Relaxed surfaces of O11Ni9Li4 (R-3m)

Miller indices refer to the conventional cell with roughly a = 3.0 Å, c = 81.5 Å. A slab's termination, or an adsorbate's site, needn't be the most stable one. Unless it was free, the lattice is the bulk crystal's, which may come from another functional.

A (0001) slab (4 Li, 9 Ni and 11 O atoms, net moment 2 μB), relaxed in r2SCAN+rVV10+U with the first 15 atoms held:
24
Lattice="2.9884 0 0 -1.4942 2.5881 0 0 0 39.6427" pbc="T T F"
Ni 0 1.725 11.267
O 1.494 0.863 12.455
Ni 0 0 13.642
O 0 1.725 14.83
Ni 1.494 0.863 16.018
O 0 0 17.206
Ni 0 1.725 18.393
O 1.494 0.863 19.581
Ni 0 0 20.769
O 0 1.725 21.956
Ni 1.494 0.863 23.144
O 0 0 24.331
Ni 0 1.725 25.524
O 1.494 0.863 26.735
Li 0 0 27.381
Li 0 0 7.04
O 0 1.725 7.679
Ni 1.494 0.863 8.883
O 0 0 10.08
Li 0 1.725 28.952
O 0 0 29.573
Ni 1.494 0.863 30.788
O 0 1.725 31.999
Li 0 0 32.636

A (1 0 -1 10) slab (20 Li, 45 Ni and 55 O atoms, net moment 10 μB), relaxed in r2SCAN+rVV10+U with the first 66 atoms held:
120
Lattice="2.9884 0 0 0 28.4831 0 0 0 29.4758" pbc="T T F"
O 1.494 20.21 11.347
Ni 1.494 14.023 11.502
Li 0 4.994 11.656
O 0 27.785 11.655
Ni 0 21.603 11.809
Li 1.494 6.745 12.005
O 0 15.422 11.963
Ni 1.494 0.695 12.117
Ni 0 8.755 12.271
O 1.494 22.996 12.271
Ni 1.494 16.814 12.426
Li 1.494 10.764 12.538
O 0 2.087 12.58
Ni 0 24.389 12.734
Li 0 12.515 12.887
O 0 18.207 12.888
Ni 1.494 3.486 13.04
O 1.494 25.782 13.196
Ni 1.494 19.6 13.351
O 0 4.901 13.496
O 1.494 7.859 13.461
O 0 10.434 13.548
O 1.494 13.392 13.513
Ni 0 27.176 13.659
O 0 20.994 13.813
Ni 0 14.807 13.969
O 1.494 0.086 14.121
Li 1.494 5.778 14.122
Ni 1.494 22.387 14.275
O 1.494 16.206 14.429
Li 0 7.529 14.471
Ni 0 1.479 14.584
Ni 1.494 9.538 14.738
O 0 23.78 14.738
Ni 0 17.598 14.892
O 1.494 2.871 15.046
Li 0 11.548 15.004
Ni 1.494 25.173 15.2
Li 1.494 13.298 15.353
O 1.494 18.991 15.355
Ni 0 4.27 15.507
O 0 26.566 15.663
Ni 0 20.384 15.817
O 0 8.643 15.928
O 1.494 5.685 15.963
O 1.494 11.218 16.015
O 0 14.176 15.98
Ni 1.494 27.96 16.125
O 1.494 21.777 16.28
Ni 1.494 15.591 16.435
O 0 0.869 16.588
Li 0 6.562 16.589
Ni 0 23.171 16.742
Li 1.494 8.313 16.938
O 0 16.989 16.896
Ni 1.494 2.262 17.05
Ni 0 10.322 17.204
O 1.494 24.564 17.204
Ni 1.494 18.382 17.359
O 0 3.655 17.513
Li 1.494 12.332 17.471
Ni 0 25.957 17.667
Li 0 14.082 17.82
O 0 19.775 17.821
Ni 1.494 5.054 17.973
O 1.494 27.35 18.129
O 0 14.099 7.33
Ni 1.494 15.336 7.586
Li 0 4.143 7.96
O 1.494 5.114 8.119
O 0 16.8 8.06
Li 1.494 1.573 8.299
Ni 1.494 18.12 8.485
O 0 2.262 8.774
O 0 19.53 8.933
Ni 0 13.486 9.047
Ni 1.494 20.868 9.397
O 1.494 14.732 9.637
Ni 1.494 5.805 9.712
O 0 22.271 9.854
Li 0 8.516 10.042
Ni 0 16.135 9.991
Ni 1.494 23.623 10.323
Li 1.494 11.383 10.392
Ni 0 2.842 10.492
O 1.494 17.489 10.471
O 0 25.03 10.765
O 0 6.758 10.9
O 0 12.561 10.913
Ni 0 18.856 10.888
O 1.494 9.499 11.035
O 1.494 4.045 11.073
Ni 1.494 26.386 11.24
Ni 1.494 21.174 18.236
O 1.494 9.577 18.441
O 1.494 15.027 18.399
Ni 0 0.221 18.588
O 0 6.516 18.563
O 0 12.318 18.575
O 0 22.53 18.711
O 1.494 1.588 19.005
Ni 0 16.243 18.973
Li 1.494 7.694 19.084
Ni 1.494 23.937 19.153
Li 0 10.561 19.433
Ni 0 2.942 19.485
O 0 25.289 19.622
O 1.494 4.344 19.839
Ni 1.494 13.276 19.763
Ni 1.494 26.692 20.079
Ni 0 5.591 20.429
O 0 28.029 20.542
O 0 16.822 20.689
Ni 1.494 0.957 20.991
Li 1.494 17.51 21.167
O 0 2.277 21.416
O 1.494 13.977 21.352
Li 0 14.945 21.507
Ni 1.494 3.741 21.89
O 0 4.978 22.146

A (1 0 -1 10) slab (20 Li, 45 Ni and 55 O atoms, net moment 10 μB), relaxed in r2SCAN+rVV10+U with the first 78 atoms held:
120
Lattice="2.9884 0 0 0 28.4831 0 0 0 30.3971" pbc="T T F"
Ni 1.494 24.303 11.345
O 0 9.604 11.49
O 1.494 12.562 11.455
O 0 15.137 11.542
O 1.494 18.095 11.507
Ni 0 3.396 11.653
O 0 25.697 11.807
Ni 0 19.51 11.963
O 1.494 4.789 12.115
Li 1.494 10.481 12.117
Ni 1.494 27.09 12.27
O 1.494 20.909 12.424
Li 0 12.232 12.465
Ni 0 6.182 12.578
O 0 0 12.732
Ni 1.494 14.242 12.732
Ni 0 22.301 12.886
O 1.494 7.574 13.041
Li 0 16.251 12.999
Ni 1.494 1.393 13.194
Li 1.494 18.002 13.347
O 1.494 23.694 13.349
Ni 0 8.973 13.501
O 0 2.786 13.657
Ni 0 25.087 13.811
O 0 13.346 13.922
O 1.494 10.388 13.957
O 1.494 15.921 14.009
O 0 18.879 13.974
Ni 1.494 4.18 14.119
O 1.494 26.481 14.274
Ni 1.494 20.294 14.429
O 0 5.573 14.582
Li 0 11.265 14.583
Ni 0 27.874 14.736
Li 1.494 13.016 14.932
O 0 21.693 14.89
Ni 1.494 6.966 15.044
O 1.494 0.784 15.199
Ni 0 15.025 15.199
Ni 1.494 23.085 15.353
O 0 8.358 15.507
Li 1.494 17.035 15.465
Ni 0 2.177 15.661
Li 0 18.785 15.814
O 0 24.478 15.815
Ni 1.494 9.757 15.968
O 1.494 3.57 16.123
Ni 1.494 25.871 16.278
O 0 11.172 16.423
O 1.494 14.13 16.388
O 1.494 19.663 16.44
O 0 16.705 16.475
Ni 0 4.963 16.586
O 0 27.264 16.74
Ni 0 21.078 16.896
O 1.494 6.356 17.048
Li 1.494 12.049 17.05
Ni 1.494 0.174 17.203
Li 0 13.8 17.398
O 1.494 22.476 17.357
Ni 0 7.75 17.511
O 0 1.568 17.665
Ni 1.494 15.809 17.665
Ni 0 23.869 17.819
Li 0 17.819 17.932
O 1.494 9.142 17.973
Ni 1.494 2.961 18.127
Li 1.494 19.569 18.28
O 1.494 25.262 18.282
Ni 0 10.541 18.434
O 0 4.354 18.59
Ni 0 26.655 18.744
O 1.494 11.956 18.89
O 0 14.914 18.855
O 1.494 17.489 18.942
O 0 20.447 18.907
Ni 1.494 5.747 19.052
Ni 0 18.234 7.196
O 1.494 19.512 7.575
Li 0 14.002 8.019
Ni 0 20.887 8.069
Li 1.494 16.318 8.362
O 1.494 22.22 8.484
O 1.494 14.191 9.011
O 0 17.301 8.977
Ni 0 23.613 8.961
O 1.494 24.968 9.381
Ni 1.494 18.749 9.528
Ni 0 26.36 9.873
O 0 20.135 9.974
O 1.494 27.728 10.299
Ni 0 13.377 10.361
Li 1.494 15.354 10.481
Ni 1.494 21.549 10.454
Ni 0 0.633 10.785
Li 0 17.185 10.868
O 0 22.918 10.889
O 1.494 2.009 11.207
O 1.494 28.042 19.19
O 0 7.133 19.508
Li 0 12.866 19.529
Ni 0 0.935 19.612
Ni 1.494 8.502 19.944
Li 1.494 14.696 19.916
Ni 0 16.673 20.037
O 1.494 2.322 20.098
O 0 9.916 20.424
Ni 0 3.691 20.524
Ni 1.494 11.301 20.869
O 1.494 5.083 21.016
Ni 0 6.437 21.436
O 0 12.749 21.42
O 1.494 15.859 21.385
O 1.494 7.831 21.913
Li 1.494 13.731 22.035
Ni 0 9.164 22.328
Li 0 16.046 22.379
O 1.494 10.539 22.823
Ni 0 11.818 23.2

A (10-17) slab (20 Li, 45 Ni and 55 O atoms, net moment 9.6 μB), relaxed in r2SCAN+rVV10+U with the first 42 atoms held:
120
Lattice="2.9884 0 0 -1.4942 27.8088 0 0 0 26.5021" pbc="T T F"
Ni 1.494 26.345 11.12
Ni 0 21.521 11.309
Li 1.494 9.397 11.355
O 0 4.707 11.514
Ni 1.494 16.691 11.5
O 0 27.692 11.704
Ni 0 11.375 11.798
O 1.494 22.867 11.893
Ni 1.494 6.06 12.097
O 0 18.044 12.083
Li 1.494 13.353 12.242
Ni 0 1.23 12.288
Ni 0 24.214 12.477
O 0 7.428 12.677
Li 0 15.066 12.745
Ni 1.494 19.39 12.667
O 1.494 2.577 12.872
O 1.494 10.378 12.904
O 1.494 25.561 13.062
O 0 12.935 13.219
O 0 20.736 13.251
Li 1.494 8.247 13.378
O 1.494 15.884 13.447
Ni 0 3.923 13.456
Ni 0 26.908 13.646
Ni 1.494 22.083 13.835
Li 0 9.959 13.881
O 1.494 5.269 14.041
Ni 0 17.253 14.026
O 0 0.445 14.23
Ni 1.494 11.937 14.325
O 0 23.429 14.42
Ni 0 6.622 14.624
O 1.494 18.606 14.609
Ni 1.494 1.792 14.814
Li 0 13.915 14.768
Ni 1.494 24.776 15.004
O 1.494 7.99 15.203
Ni 0 19.952 15.193
Li 1.494 15.628 15.271
O 0 3.139 15.398
O 0 10.94 15.43
Li 1.494 10.947 7.029
O 0 17.141 7.216
Ni 1.494 5.059 7.263
Li 1.494 7.565 7.263
Ni 0 0.201 7.401
O 0 6.186 7.384
Li 0 13.782 7.614
Ni 0 23.295 7.646
Ni 1.494 18.212 7.7
O 1.494 9.271 7.76
O 1.494 1.479 7.882
O 1.494 24.481 8.04
O 0 11.767 8.069
O 0 19.651 8.262
O 1.494 14.656 8.43
Ni 0 2.76 8.474
Ni 0 25.832 8.591
Li 0 8.976 8.657
Ni 0 16.015 8.836
Ni 1.494 20.858 8.822
O 1.494 4.083 8.937
Ni 1.494 10.812 9.212
O 1.494 27.135 9.202
O 0 22.296 9.333
Ni 0 5.604 9.57
Li 0 12.793 9.606
O 1.494 17.508 9.615
Ni 1.494 0.69 9.818
Ni 1.494 23.648 9.988
Ni 0 18.781 10.148
O 1.494 6.777 10.156
Li 1.494 14.483 10.229
O 0 2.032 10.359
O 0 9.797 10.37
O 0 25.012 10.497
Li 0 7.754 10.748
O 1.494 12.354 10.703
O 1.494 20.224 10.754
Ni 1.494 3.401 10.977
O 0 15.342 10.951
O 0 26.099 15.556
O 1.494 13.567 15.844
O 1.494 21.264 15.752
Ni 1.494 4.464 15.97
Li 0 8.729 15.98
O 0 16.418 16.088
Ni 1.494 27.468 16.131
Ni 0 22.654 16.348
O 0 5.847 16.494
Li 1.494 10.377 16.455
Ni 1.494 17.744 16.573
O 1.494 1.002 16.693
Ni 0 12.51 16.813
O 1.494 23.957 16.886
Ni 1.494 7.132 17.118
O 0 19.163 17.124
Li 1.494 14.916 17.292
Ni 0 2.33 17.44
Ni 0 25.298 17.617
Ni 1.494 20.582 17.661
O 1.494 3.755 17.855
O 0 8.633 17.873
O 1.494 11.555 17.991
O 1.494 26.749 18.005
O 0 21.776 18.233
Ni 0 5.04 18.427
Li 0 10.409 18.41
O 0 14.235 18.536
Ni 1.494 0.131 18.576
Ni 1.494 23.203 18.831
O 1.494 6.215 18.896
O 1.494 17.192 18.857
Ni 0 18.398 18.896
Ni 1.494 13.156 19.045
O 0 1.221 19.066
Li 1.494 8.042 19.091
Li 0 16.02 19.092
O 0 24.287 19.278
